Relaxed structures: PtSeS on GeSe

In the stack, the two sheets are strained by up to about 3% to share a cell.

The stack (Ge10Pt8S8Se18), relaxed in r2SCAN+rVV10:
44
Lattice="6.0964 0 0 0.0854 14.5088 0 0 0 22.324" pbc="T T F"
Ge 5.753 2.733 6.995
Ge 2.122 5.64 6.957
Ge 4.555 8.547 7.005
Ge 0.917 11.449 6.991
Ge 3.372 14.345 6.996
Se 5.839 0.172 7.148
Se 2.211 3.079 7.143
Se 1.011 8.886 7.082
Se 3.467 11.788 7.108
Se 4.668 5.988 7.159
Se 1.646 5.968 9.399
Se 2.794 0.176 9.465
Se 5.284 3.055 9.45
Ge 1.506 8.538 9.547
Se 4.072 8.894 9.469
Se 0.436 11.756 9.461
Ge 2.708 2.744 9.609
Ge 5.189 5.619 9.614
Ge 3.97 11.458 9.59
Ge 0.333 14.329 9.614
S 4.368 0.163 12.718
S 1.307 1.972 12.718
S 4.361 3.802 12.728
S 1.327 5.6 12.743
S 4.39 7.408 12.732
S 1.363 9.232 12.737
S 4.427 11.039 12.73
S 1.382 12.867 12.727
Pt 0.308 0.166 13.975
Pt 3.362 1.978 13.957
Pt 0.321 3.792 13.969
Pt 3.381 5.607 13.98
Pt 0.348 7.419 13.975
Pt 3.413 9.233 13.976
Pt 0.378 11.054 13.973
Pt 3.436 12.866 13.96
Se 2.373 0.168 15.339
Se 5.412 1.981 15.342
Se 2.377 3.788 15.345
Se 5.441 5.609 15.347
Se 5.47 9.245 15.347
Se 2.434 11.062 15.347
Se 5.483 12.866 15.35
Se 2.403 7.43 15.353
